Relaxed crystal structures

Cu3NbTe2S2 (Cmm2), relaxed in HSE06+D3:
{"group": "Cmm2", "cell": {"a": 7.841, "b": 8.095, "c": 5.576}, "sites": [["Cu", "2a", 0, 0, 0], ["Cu", "4c", 0.25, 0.25, 0.4675], ["Nb", "2a", 0, 0, 0.49], ["Te", "4d", 0.2759, 0, 0.7568], ["S", "4e", 0, 0.2304, 0.2492]]}

Cu3TaTe2S2 (Cmm2), relaxed in HSE06+D3:
{"group": "Cmm2", "cell": {"a": 7.862, "b": 8.11, "c": 5.578}, "sites": [["Cu", "2a", 0, 0, 0], ["Cu", "4c", 0.25, 0.25, 0.4703], ["Ta", "2a", 0, 0, 0.492], ["Te", "4d", 0.2759, 0, 0.7586], ["S", "4e", 0, 0.2299, 0.2511]]}

Cu3NbS4 (P-43m), relaxed in HSE06+D3:
{"group": "P-43m", "cell": {"a": 5.411}, "sites": [["Nb", "1a", 0, 0, 0], ["Cu", "3d", 0.5, 0, 0], ["S", "4e", 0.2451, 0.2451, 0.2451]]}
